Relaxed structures from a DFT study of interstitial H at the Σ3 (111)[1-10] symmetric tilt grain boundary in bcc Mo; one H atom per 0.17 nm² of boundary, pulled along its normal at 0 K with the lateral lattice held, 30-site bicrystal 4.5 Å across at its narrowest with boundaries 14 Å apart

They can include metastable forms, forms that only their symmetry keeps from distorting, and reference structures, such as a clean host or a free molecule. Many lattices were held, and may come from another functional. Learned potentials proposed many of the starting structures, and made any amorphous part.

A periodic cell (2 H and 30 Mo atoms), relaxed in r2SCAN with the lattice held, which leaves a compressive stress of 2.5 GPa along z:
32
Lattice="4.4621 0 0 2.2311 3.8643 0 0 0 27.8502" pbc="T T T"
Mo 3.336 1.93 0.014
H 6.491 3.638 0.013
Mo 1.121 0.648 1.26
Mo 5.572 3.217 1.981
Mo 3.345 1.931 2.881
Mo 1.115 0.643 3.832
Mo 5.576 3.219 4.694
Mo 3.346 1.932 5.609
Mo 1.114 0.642 6.515
Mo 5.578 3.22 7.437
Mo 3.345 1.931 8.343
Mo 1.115 0.643 9.259
Mo 5.577 3.22 10.12
Mo 3.347 1.932 11.071
Mo 1.12 0.645 11.972
Mo 5.57 3.215 12.693
H 0.191 0.241 13.938
Mo 3.353 1.937 13.938
Mo 5.569 3.219 15.185
Mo 1.118 0.65 15.905
Mo 3.345 1.936 16.806
Mo 5.575 3.224 17.757
Mo 1.113 0.648 18.619
Mo 3.343 1.936 19.534
Mo 5.576 3.225 20.44
Mo 1.112 0.647 21.362
Mo 3.345 1.936 22.268
Mo 5.574 3.224 23.184
Mo 1.113 0.648 24.045
Mo 3.343 1.935 24.996
Mo 5.57 3.221 25.897
Mo 1.12 0.652 26.617

A periodic cell (2 H and 30 Mo atoms), relaxed in r2SCAN with the lattice held, which leaves a tensile stress of 7.9 GPa along z:
32
Lattice="4.4621 0 0 2.2311 3.8643 0 0 0 28.6857" pbc="T T T"
Mo 3.334 1.927 0.014
H 6.521 3.653 0.013
Mo 1.118 0.647 1.288
Mo 5.573 3.218 2.079
Mo 3.345 1.931 2.994
Mo 1.114 0.643 3.947
Mo 5.576 3.218 4.841
Mo 3.346 1.931 5.785
Mo 1.114 0.642 6.706
Mo 5.577 3.219 7.663
Mo 3.345 1.93 8.584
Mo 1.115 0.643 9.528
Mo 5.577 3.219 10.422
Mo 3.347 1.931 11.376
Mo 1.118 0.644 12.29
Mo 5.573 3.216 13.08
H 0.17 0.208 14.356
Mo 3.356 1.935 14.356
Mo 5.572 3.215 15.631
Mo 1.118 0.644 16.422
Mo 3.346 1.931 17.337
Mo 5.576 3.219 18.29
Mo 1.115 0.643 19.184
Mo 3.344 1.93 20.128
Mo 5.576 3.219 21.049
Mo 1.113 0.642 22.006
Mo 3.345 1.931 22.927
Mo 5.574 3.218 23.871
Mo 1.113 0.643 24.765
Mo 3.343 1.931 25.718
Mo 5.572 3.217 26.633
Mo 1.117 0.646 27.422

A periodic cell (2 H and 30 Mo atoms), relaxed in r2SCAN with the lattice held, which leaves a tensile stress of 16.3 GPa along z:
32
Lattice="4.4621 0 0 2.2311 3.8643 0 0 0 29.5212" pbc="T T T"
Mo 3.337 1.934 0.011
H 6.542 3.704 0.012
Mo 1.119 0.652 1.315
Mo 5.575 3.225 2.171
Mo 3.346 1.937 3.103
Mo 1.115 0.65 4.064
Mo 5.576 3.224 4.989
Mo 3.347 1.938 5.959
Mo 1.115 0.648 6.899
Mo 5.578 3.226 7.884
Mo 3.346 1.936 8.824
Mo 1.116 0.65 9.795
Mo 5.577 3.225 10.719
Mo 3.347 1.937 11.68
Mo 1.117 0.649 12.611
Mo 5.574 3.222 13.468
H 0.142 0.185 14.771
Mo 3.356 1.941 14.771
Mo 5.574 3.224 16.076
Mo 1.117 0.651 16.933
Mo 3.347 1.939 17.863
Mo 5.577 3.226 18.825
Mo 1.117 0.652 19.749
Mo 3.346 1.938 20.72
Mo 5.578 3.227 21.659
Mo 1.115 0.651 22.645
Mo 3.347 1.94 23.584
Mo 5.576 3.226 24.556
Mo 1.116 0.651 25.479
Mo 3.346 1.939 26.441
Mo 5.575 3.226 27.372
Mo 1.119 0.654 28.229

A periodic cell (2 H and 30 Mo atoms), relaxed in r2SCAN with the lattice held, which leaves a tensile stress of 22.6 GPa along z:
32
Lattice="4.4621 0 0 2.2311 3.8643 0 0 0 30.3567" pbc="T T T"
Mo 3.337 1.935 0.009
H 6.57 3.743 0.009
Mo 1.12 0.654 1.343
Mo 5.577 3.227 2.263
Mo 3.347 1.94 3.218
Mo 1.116 0.651 4.184
Mo 5.577 3.227 5.142
Mo 3.348 1.94 6.129
Mo 1.116 0.651 7.098
Mo 5.58 3.228 8.098
Mo 3.348 1.94 9.068
Mo 1.119 0.652 10.054
Mo 5.58 3.228 11.012
Mo 3.349 1.939 11.978
Mo 1.119 0.653 12.933
Mo 5.576 3.225 13.854
H 0.124 0.141 15.188
Mo 3.36 1.944 15.186
Mo 5.576 3.226 16.523
Mo 1.12 0.653 17.441
Mo 3.35 1.94 18.397
Mo 5.58 3.229 19.363
Mo 1.12 0.653 20.321
Mo 3.348 1.94 21.308
Mo 5.58 3.229 22.277
Mo 1.116 0.652 23.277
Mo 3.348 1.94 24.246
Mo 5.577 3.228 25.233
Mo 1.116 0.652 26.191
Mo 3.347 1.941 27.157
Mo 5.576 3.227 28.112
Mo 1.12 0.655 29.032

A periodic cell (2 H and 30 Mo atoms), relaxed in r2SCAN with the lattice held, which leaves a tensile stress of 27.5 GPa along z:
32
Lattice="4.4621 0 0 2.2311 3.8643 0 0 0 31.1922" pbc="T T T"
Mo 3.333 1.931 0.006
H 6.619 3.752 0.007
Mo 1.123 0.652 1.376
Mo 5.578 3.225 2.353
Mo 3.349 1.938 3.334
Mo 1.117 0.649 4.309
Mo 5.579 3.225 5.299
Mo 3.35 1.938 6.299
Mo 1.119 0.65 7.301
Mo 5.583 3.227 8.308
Mo 3.352 1.939 9.31
Mo 1.123 0.652 10.309
Mo 5.585 3.228 11.301
Mo 3.353 1.939 12.274
Mo 1.124 0.652 13.257
Mo 5.579 3.225 14.232
H 0.096 0.106 15.602
Mo 3.368 1.946 15.604
Mo 5.579 3.224 16.97
Mo 1.124 0.651 17.949
Mo 3.353 1.939 18.93
Mo 5.586 3.228 19.905
Mo 1.123 0.652 20.895
Mo 3.352 1.938 21.896
Mo 5.583 3.227 22.896
Mo 1.119 0.649 23.904
Mo 3.35 1.938 24.905
Mo 5.58 3.224 25.906
Mo 1.117 0.648 26.896
Mo 3.349 1.938 27.871
Mo 5.578 3.224 28.853
Mo 1.123 0.652 29.83

A periodic cell (2 H and 30 Mo atoms), relaxed in r2SCAN with the lattice held, which leaves a tensile stress of 31.5 GPa along z:
32
Lattice="4.4621 0 0 2.2311 3.8643 0 0 0 32.0277" pbc="T T T"
Mo 3.319 1.919 -0.002
H 6.637 3.823 0.003
Mo 1.126 0.652 1.413
Mo 5.58 3.224 2.443
Mo 3.351 1.937 3.445
Mo 1.117 0.647 4.438
Mo 5.581 3.224 5.452
Mo 3.351 1.936 6.471
Mo 1.119 0.648 7.497
Mo 5.584 3.226 8.521
Mo 3.353 1.937 9.547
Mo 1.124 0.65 10.566
Mo 5.587 3.227 11.578
Mo 3.354 1.937 12.573
Mo 1.123 0.65 13.573
Mo 5.579 3.222 14.608
H 0.049 0.078 16.019
Mo 3.385 1.952 16.007
Mo 5.576 3.221 17.43
Mo 1.122 0.649 18.457
Mo 3.351 1.937 19.459
Mo 5.585 3.227 20.451
Mo 1.121 0.65 21.466
Mo 3.351 1.937 22.484
Mo 5.582 3.226 23.511
Mo 1.118 0.648 24.534
Mo 3.349 1.936 25.56
Mo 5.579 3.223 26.579
Mo 1.115 0.647 27.592
Mo 3.35 1.936 28.586
Mo 5.578 3.223 29.586
Mo 1.124 0.651 30.62

A periodic cell (2 H and 30 Mo atoms), relaxed in r2SCAN with the lattice held, which leaves a tensile stress of 33.0 GPa along z:
32
Lattice="4.4621 0 0 2.2311 3.8643 0 0 0 32.4455" pbc="T T T"
Mo 3.264 1.908 0.014
H 2.268 3.737 -0.001
Mo 1.123 0.653 1.438
Mo 5.575 3.223 2.495
Mo 3.346 1.937 3.503
Mo 1.109 0.645 4.51
Mo 5.575 3.224 5.531
Mo 3.344 1.935 6.558
Mo 1.114 0.649 7.595
Mo 5.577 3.224 8.626
Mo 3.347 1.938 9.664
Mo 1.117 0.649 10.691
Mo 5.583 3.228 11.715
Mo 3.346 1.935 12.72
Mo 1.116 0.65 13.731
Mo 5.568 3.219 14.778
H 4.415 0.146 16.223
Mo 3.441 1.967 16.24
Mo 5.57 3.22 17.664
Mo 1.119 0.652 18.722
Mo 3.348 1.937 19.73
Mo 5.586 3.23 20.738
Mo 1.119 0.651 21.758
Mo 3.35 1.94 22.785
Mo 5.58 3.227 23.822
Mo 1.117 0.651 24.853
Mo 3.346 1.938 25.89
Mo 5.578 3.227 26.917
Mo 1.111 0.648 27.94
Mo 3.349 1.94 28.945
Mo 5.578 3.226 29.956
Mo 1.126 0.656 31.003

A periodic cell (2 H and 30 Mo atoms), relaxed in PBEsol with the lattice held, which leaves a compressive stress of 2.6 GPa along z:
32
Lattice="4.4291 0 0 2.2146 3.8357 0 0 0 27.6444" pbc="T T T"
Mo 3.311 1.911 0.004
H 6.416 3.601 0.004
Mo 1.114 0.642 1.245
Mo 5.529 3.192 1.946
Mo 3.319 1.914 2.846
Mo 1.105 0.637 3.795
Mo 5.535 3.194 4.65
Mo 3.32 1.916 5.56
Mo 1.104 0.636 6.458
Mo 5.535 3.194 7.374
Mo 3.319 1.915 8.271
Mo 1.104 0.637 9.181
Mo 5.534 3.194 10.037
Mo 3.32 1.916 10.985
Mo 1.109 0.64 11.885
Mo 5.525 3.189 12.587
H 0.241 0.198 13.827
Mo 3.327 1.921 13.827
Mo 5.524 3.191 15.066
Mo 1.109 0.641 15.769
Mo 3.319 1.918 16.668
Mo 5.533 3.196 17.617
Mo 1.103 0.638 18.472
Mo 3.318 1.917 19.382
Mo 5.534 3.196 20.28
Mo 1.103 0.638 21.196
Mo 3.319 1.917 22.093
Mo 5.534 3.195 23.003
Mo 1.104 0.637 23.859
Mo 3.318 1.915 24.808
Mo 5.529 3.193 25.707
Mo 1.113 0.643 26.41

A periodic cell (2 H and 30 Mo atoms), relaxed in PBEsol with the lattice held, which leaves a tensile stress of 8.2 GPa along z:
32
Lattice="4.4291 0 0 2.2146 3.8357 0 0 0 28.4737" pbc="T T T"
Mo 3.302 1.911 0.004
H 6.411 3.656 0.005
Mo 1.103 0.641 1.275
Mo 5.523 3.193 2.044
Mo 3.31 1.915 2.957
Mo 1.097 0.637 3.909
Mo 5.526 3.194 4.797
Mo 3.312 1.916 5.736
Mo 1.096 0.636 6.647
Mo 5.528 3.194 7.6
Mo 3.311 1.915 8.512
Mo 1.098 0.637 9.451
Mo 5.527 3.194 10.339
Mo 3.314 1.916 11.29
Mo 1.102 0.638 12.203
Mo 5.522 3.191 12.973
H 0.213 0.181 14.241
Mo 3.324 1.922 14.242
Mo 5.523 3.192 15.511
Mo 1.103 0.64 16.28
Mo 3.316 1.918 17.193
Mo 5.529 3.196 18.145
Mo 1.1 0.64 19.033
Mo 3.313 1.917 19.973
Mo 5.53 3.197 20.884
Mo 1.098 0.639 21.836
Mo 3.315 1.919 22.748
Mo 5.528 3.196 23.687
Mo 1.099 0.64 24.575
Mo 3.312 1.917 25.527
Mo 5.525 3.195 26.44
Mo 1.104 0.643 27.21

A periodic cell (2 H and 30 Mo atoms), relaxed in PBEsol with the lattice held, which leaves a tensile stress of 17.0 GPa along z:
32
Lattice="4.4291 0 0 2.2146 3.8357 0 0 0 29.303" pbc="T T T"
Mo 3.301 1.91 0.009
H 6.427 3.698 0.008
Mo 1.101 0.639 1.306
Mo 5.524 3.192 2.14
Mo 3.309 1.914 3.07
Mo 1.096 0.636 4.03
Mo 5.524 3.192 4.948
Mo 3.311 1.915 5.912
Mo 1.094 0.635 6.843
Mo 5.526 3.194 7.825
Mo 3.309 1.914 8.756
Mo 1.097 0.637 9.721
Mo 5.524 3.193 10.638
Mo 3.312 1.915 11.598
Mo 1.097 0.637 12.528
Mo 5.52 3.19 13.362
H 0.191 0.138 14.658
Mo 3.321 1.921 14.659
Mo 5.522 3.191 15.958
Mo 1.099 0.638 16.791
Mo 3.313 1.916 17.721
Mo 5.526 3.194 18.681
Mo 1.098 0.638 19.598
Mo 3.311 1.915 20.564
Mo 5.527 3.195 21.494
Mo 1.096 0.636 22.476
Mo 3.313 1.916 23.406
Mo 5.525 3.193 24.372
Mo 1.097 0.637 25.289
Mo 3.31 1.914 26.249
Mo 5.525 3.193 27.179
Mo 1.101 0.639 28.013

A periodic cell (2 H and 30 Mo atoms), relaxed in PBEsol with the lattice held, which leaves a tensile stress of 23.7 GPa along z:
32
Lattice="4.4291 0 0 2.2146 3.8357 0 0 0 30.1324" pbc="T T T"
Mo 3.301 1.908 0.001
H 6.465 3.715 0.002
Mo 1.099 0.637 1.331
Mo 5.522 3.191 2.225
Mo 3.308 1.912 3.176
Mo 1.094 0.634 4.145
Mo 5.522 3.189 5.093
Mo 3.309 1.912 6.075
Mo 1.093 0.632 7.036
Mo 5.525 3.191 8.034
Mo 3.308 1.911 8.994
Mo 1.096 0.634 9.977
Mo 5.524 3.19 10.925
Mo 3.311 1.912 11.894
Mo 1.096 0.633 12.844
Mo 5.52 3.187 13.739
H 0.156 0.108 15.068
Mo 3.319 1.917 15.067
Mo 5.521 3.187 16.398
Mo 1.097 0.633 17.292
Mo 3.312 1.913 18.242
Mo 5.525 3.19 19.212
Mo 1.098 0.635 20.159
Mo 3.31 1.911 21.142
Mo 5.527 3.192 22.102
Mo 1.095 0.633 23.1
Mo 3.311 1.913 24.06
Mo 5.523 3.19 25.043
Mo 1.096 0.634 25.99
Mo 3.309 1.912 26.959
Mo 5.523 3.191 27.91
Mo 1.1 0.637 28.805

A periodic cell (2 H and 30 Mo atoms), relaxed in PBEsol with the lattice held, which leaves a tensile stress of 28.8 GPa along z:
32
Lattice="4.4291 0 0 2.2146 3.8357 0 0 0 30.9617" pbc="T T T"
H 6.513 3.731 -0.001
Mo 1.104 0.638 1.363
Mo 5.527 3.192 2.315
Mo 3.312 1.913 3.291
Mo 1.097 0.634 4.267
Mo 5.526 3.191 5.246
Mo 3.313 1.914 6.242
Mo 1.097 0.634 7.235
Mo 5.529 3.193 8.243
Mo 3.313 1.914 9.234
Mo 1.101 0.636 10.231
Mo 5.529 3.193 11.21
Mo 3.315 1.915 12.186
Mo 1.1 0.636 13.161
Mo 5.523 3.19 14.116
H 0.119 0.085 15.48
Mo 3.323 1.92 15.478
Mo 5.522 3.189 16.844
Mo 1.099 0.636 17.797
Mo 3.314 1.914 18.772
Mo 5.529 3.193 19.748
Mo 1.1 0.637 20.727
Mo 3.313 1.914 21.724
Mo 5.529 3.194 22.716
Mo 1.097 0.634 23.724
Mo 3.313 1.914 24.716
Mo 5.525 3.191 25.712
Mo 1.098 0.635 26.691
Mo 3.311 1.913 27.667
Mo 5.527 3.192 28.642
Mo 1.104 0.638 29.597
Mo 3.302 1.908 30.957

A periodic cell (2 H and 30 Mo atoms), relaxed in PBEsol with the lattice held, which leaves a tensile stress of 32.8 GPa along z:
32
Lattice="4.4291 0 0 2.2146 3.8357 0 0 0 31.791" pbc="T T T"
Mo 1.106 0.634 1.4
Mo 5.529 3.188 2.407
Mo 3.314 1.909 3.401
Mo 1.099 0.63 4.394
Mo 5.529 3.187 5.397
Mo 3.316 1.91 6.411
Mo 1.1 0.631 7.43
Mo 5.533 3.19 8.451
Mo 3.317 1.911 9.469
Mo 1.106 0.634 10.484
Mo 5.535 3.19 11.485
Mo 3.32 1.912 12.48
Mo 1.103 0.632 13.472
Mo 5.527 3.187 14.485
H 0.076 0.061 15.89
Mo 3.339 1.92 15.88
Mo 5.525 3.184 17.296
Mo 1.101 0.63 18.303
Mo 3.317 1.909 19.297
Mo 5.532 3.188 20.291
Mo 1.103 0.631 21.293
Mo 3.315 1.908 22.308
Mo 5.53 3.187 23.327
Mo 1.098 0.628 24.347
Mo 3.313 1.908 25.366
Mo 5.526 3.185 26.381
Mo 1.097 0.628 27.382
Mo 3.312 1.907 28.377
Mo 5.528 3.186 29.368
Mo 1.104 0.632 30.382
Mo 3.297 1.899 31.775
H 6.55 3.766 31.785

A periodic cell (2 H and 30 Mo atoms), relaxed in PBEsol with the lattice held, which leaves a tensile stress of 34.4 GPa along z:
32
Lattice="4.4291 0 0 2.2146 3.8357 0 0 0 32.2057" pbc="T T T"
H 6.569 3.792 0.002
Mo 1.11 0.635 1.432
Mo 5.534 3.189 2.459
Mo 3.317 1.91 3.461
Mo 1.102 0.63 4.466
Mo 5.531 3.189 5.48
Mo 3.319 1.911 6.503
Mo 1.104 0.632 7.535
Mo 5.536 3.192 8.563
Mo 3.32 1.912 9.593
Mo 1.108 0.636 10.618
Mo 5.537 3.193 11.628
Mo 3.322 1.914 12.637
Mo 1.106 0.634 13.634
Mo 5.529 3.189 14.675
H 0.062 0.033 16.102
Mo 3.346 1.927 16.083
Mo 5.525 3.184 17.53
Mo 1.101 0.63 18.561
Mo 3.318 1.909 19.563
Mo 5.533 3.188 20.568
Mo 1.103 0.631 21.581
Mo 3.316 1.908 22.605
Mo 5.53 3.187 23.636
Mo 1.098 0.627 24.665
Mo 3.313 1.906 25.695
Mo 5.526 3.183 26.72
Mo 1.095 0.626 27.728
Mo 3.311 1.904 28.739
Mo 5.527 3.185 29.735
Mo 1.103 0.629 30.78
Mo 3.284 1.889 32.172

A periodic cell (2 H and 30 Mo atoms), relaxed in RPBE with the lattice held, which leaves a compressive stress of 2.5 GPa along z:
32
Lattice="4.4933 0 0 2.2466 3.8913 0 0 0 28.0449" pbc="T T T"
Mo 3.356 1.937 0.01
H 6.564 3.618 0.01
Mo 1.126 0.646 1.268
Mo 5.608 3.233 1.99
Mo 3.366 1.938 2.897
Mo 1.12 0.641 3.857
Mo 5.613 3.235 4.723
Mo 3.368 1.94 5.647
Mo 1.12 0.642 6.556
Mo 5.615 3.238 7.486
Mo 3.366 1.94 8.396
Mo 1.121 0.644 9.319
Mo 5.613 3.238 10.186
Mo 3.368 1.941 11.145
Mo 1.125 0.646 12.052
Mo 5.606 3.233 12.774
H 0.179 0.243 14.032
Mo 3.374 1.946 14.033
Mo 5.605 3.236 15.29
Mo 1.124 0.649 16.013
Mo 3.366 1.944 16.919
Mo 5.611 3.24 17.879
Mo 1.118 0.646 18.745
Mo 3.364 1.942 19.669
Mo 5.612 3.24 20.578
Mo 1.117 0.644 21.509
Mo 3.365 1.942 22.418
Mo 5.611 3.239 23.342
Mo 1.118 0.645 24.208
Mo 3.363 1.941 25.168
Mo 5.606 3.237 26.075
Mo 1.125 0.65 26.797

A periodic cell (2 H and 30 Mo atoms), relaxed in RPBE with the lattice held, which leaves a tensile stress of 7.1 GPa along z:
32
Lattice="4.4933 0 0 2.2466 3.8913 0 0 0 28.8862" pbc="T T T"
Mo 3.353 1.934 0.01
H 6.576 3.66 0.011
Mo 1.121 0.646 1.298
Mo 5.607 3.235 2.09
Mo 3.362 1.939 3.011
Mo 1.117 0.643 3.973
Mo 5.61 3.236 4.872
Mo 3.365 1.94 5.824
Mo 1.117 0.642 6.748
Mo 5.613 3.238 7.715
Mo 3.364 1.939 8.639
Mo 1.12 0.644 9.592
Mo 5.612 3.237 10.49
Mo 3.367 1.941 11.452
Mo 1.123 0.645 12.373
Mo 5.608 3.233 13.165
H 0.156 0.212 14.454
Mo 3.377 1.943 14.454
Mo 5.608 3.231 15.741
Mo 1.122 0.642 16.534
Mo 3.367 1.938 17.454
Mo 5.611 3.235 18.417
Mo 1.119 0.641 19.315
Mo 3.364 1.937 20.267
Mo 5.612 3.234 21.192
Mo 1.117 0.639 22.158
Mo 3.365 1.937 23.082
Mo 5.609 3.233 24.035
Mo 1.117 0.639 24.933
Mo 3.362 1.936 25.895
Mo 5.606 3.232 26.816
Mo 1.121 0.643 27.608

A periodic cell (2 H and 30 Mo atoms), relaxed in RPBE with the lattice held, which leaves a tensile stress of 14.8 GPa along z:
32
Lattice="4.4933 0 0 2.2466 3.8913 0 0 0 29.7276" pbc="T T T"
Mo 3.359 1.931 0.005
H 6.604 3.698 0.006
Mo 1.127 0.64 1.324
Mo 5.614 3.23 2.182
Mo 3.368 1.933 3.119
Mo 1.123 0.636 4.09
Mo 5.615 3.23 5.018
Mo 3.371 1.934 5.997
Mo 1.122 0.636 6.94
Mo 5.618 3.231 7.936
Mo 3.369 1.933 8.878
Mo 1.125 0.637 9.858
Mo 5.617 3.23 10.786
Mo 3.372 1.933 11.756
Mo 1.126 0.637 12.694
Mo 5.613 3.227 13.552
H 0.125 0.184 14.872
Mo 3.379 1.936 14.871
Mo 5.61 3.226 16.187
Mo 1.123 0.637 17.046
Mo 3.369 1.933 17.983
Mo 5.614 3.23 18.954
Mo 1.123 0.638 19.882
Mo 3.367 1.933 20.861
Mo 5.615 3.232 21.804
Mo 1.12 0.637 22.799
Mo 3.369 1.935 23.743
Mo 5.613 3.231 24.722
Mo 1.122 0.638 25.65
Mo 3.367 1.935 26.621
Mo 5.613 3.232 27.557
Mo 1.126 0.641 28.417

A periodic cell (2 H and 30 Mo atoms), relaxed in RPBE with the lattice held, which leaves a tensile stress of 20.7 GPa along z:
32
Lattice="4.4933 0 0 2.2466 3.8913 0 0 0 30.5689" pbc="T T T"
Mo 3.359 1.932 0.008
H 6.624 3.751 0.008
Mo 1.126 0.641 1.356
Mo 5.614 3.231 2.28
Mo 3.367 1.934 3.237
Mo 1.122 0.638 4.217
Mo 5.613 3.23 5.174
Mo 3.369 1.935 6.172
Mo 1.12 0.638 7.143
Mo 5.617 3.233 8.155
Mo 3.367 1.935 9.127
Mo 1.124 0.639 10.125
Mo 5.615 3.232 11.082
Mo 3.369 1.936 12.061
Mo 1.123 0.639 13.019
Mo 5.61 3.229 13.942
H 0.102 0.133 15.291
Mo 3.377 1.937 15.292
Mo 5.61 3.227 16.64
Mo 1.123 0.638 17.565
Mo 3.369 1.934 18.521
Mo 5.614 3.231 19.501
Mo 1.124 0.638 20.458
Mo 3.367 1.934 21.456
Mo 5.616 3.232 22.428
Mo 1.12 0.636 23.44
Mo 3.369 1.935 24.412
Mo 5.612 3.231 25.409
Mo 1.121 0.638 26.367
Mo 3.366 1.935 27.346
Mo 5.613 3.231 28.304
Mo 1.125 0.642 29.227

A periodic cell (2 H and 30 Mo atoms), relaxed in RPBE with the lattice held, which leaves a tensile stress of 25.2 GPa along z:
32
Lattice="4.4933 0 0 2.2466 3.8913 0 0 0 31.4103" pbc="T T T"
Mo 3.351 1.937 -0.002
H 2.175 3.768 0.008
Mo 1.123 0.648 1.393
Mo 5.609 3.237 2.37
Mo 3.363 1.942 3.355
Mo 1.116 0.643 4.341
Mo 5.609 3.237 5.331
Mo 3.365 1.941 6.342
Mo 1.117 0.642 7.347
Mo 5.614 3.238 8.368
Mo 3.366 1.94 9.372
Mo 1.121 0.644 10.383
Mo 5.614 3.237 11.372
Mo 3.367 1.94 12.36
Mo 1.121 0.642 13.342
Mo 5.607 3.233 14.327
H 0.07 0.097 15.712
Mo 3.376 1.943 15.706
Mo 5.606 3.233 17.097
Mo 1.12 0.643 18.076
Mo 3.366 1.939 19.06
Mo 5.612 3.237 20.047
Mo 1.12 0.643 21.037
Mo 3.363 1.939 22.048
Mo 5.612 3.237 23.052
Mo 1.114 0.642 24.074
Mo 3.363 1.94 25.078
Mo 5.606 3.235 26.089
Mo 1.114 0.642 27.077
Mo 3.36 1.939 28.066
Mo 5.606 3.236 29.047
Mo 1.12 0.646 30.033

A periodic cell (2 H and 30 Mo atoms), relaxed in RPBE with the lattice held, which leaves a tensile stress of 28.7 GPa along z:
32
Lattice="4.4933 0 0 2.2466 3.8913 0 0 0 32.2516" pbc="T T T"
H 2.242 3.758 0.006
Mo 1.123 0.646 1.435
Mo 5.608 3.236 2.469
Mo 3.362 1.939 3.472
Mo 1.113 0.64 4.476
Mo 5.608 3.234 5.49
Mo 3.363 1.939 6.517
Mo 1.116 0.641 7.548
Mo 5.612 3.236 8.582
Mo 3.365 1.939 9.613
Mo 1.12 0.643 10.64
Mo 5.614 3.238 11.653
Mo 3.366 1.939 12.66
Mo 1.119 0.642 13.661
Mo 5.604 3.233 14.701
H 4.469 0.136 16.131
Mo 3.4 1.952 16.122
Mo 5.602 3.231 17.561
Mo 1.117 0.642 18.595
Mo 3.363 1.938 19.599
Mo 5.612 3.237 20.604
Mo 1.117 0.643 21.619
Mo 3.362 1.938 22.645
Mo 5.609 3.236 23.677
Mo 1.113 0.641 24.711
Mo 3.36 1.938 25.741
Mo 5.604 3.234 26.769
Mo 1.11 0.64 27.782
Mo 3.358 1.938 28.788
Mo 5.605 3.236 29.79
Mo 1.12 0.645 30.829
Mo 3.323 1.927 32.248

A periodic cell (2 H and 30 Mo atoms), relaxed in RPBE with the lattice held, which leaves a tensile stress of 30.1 GPa along z:
32
Lattice="4.4933 0 0 2.2466 3.8913 0 0 0 32.6723" pbc="T T T"
Mo 3.283 1.912 0.016
H 2.297 3.728 0.004
Mo 1.119 0.641 1.461
Mo 5.602 3.23 2.523
Mo 3.355 1.934 3.531
Mo 1.104 0.634 4.552
Mo 5.601 3.229 5.572
Mo 3.355 1.933 6.609
Mo 1.11 0.636 7.649
Mo 5.604 3.23 8.691
Mo 3.359 1.933 9.732
Mo 1.113 0.636 10.769
Mo 5.611 3.232 11.789
Mo 3.359 1.931 12.811
Mo 1.112 0.636 13.819
Mo 5.596 3.224 14.882
H 4.414 0.14 16.341
Mo 3.451 1.962 16.331
Mo 5.595 3.225 17.804
Mo 1.112 0.637 18.863
Mo 3.359 1.933 19.873
Mo 5.611 3.234 20.891
Mo 1.114 0.638 21.914
Mo 3.36 1.935 22.949
Mo 5.606 3.232 23.992
Mo 1.111 0.638 25.032
Mo 3.356 1.934 26.076
Mo 5.603 3.231 27.11
Mo 1.106 0.635 28.133
Mo 3.357 1.935 29.151
Mo 5.604 3.231 30.16
Mo 1.121 0.643 31.218
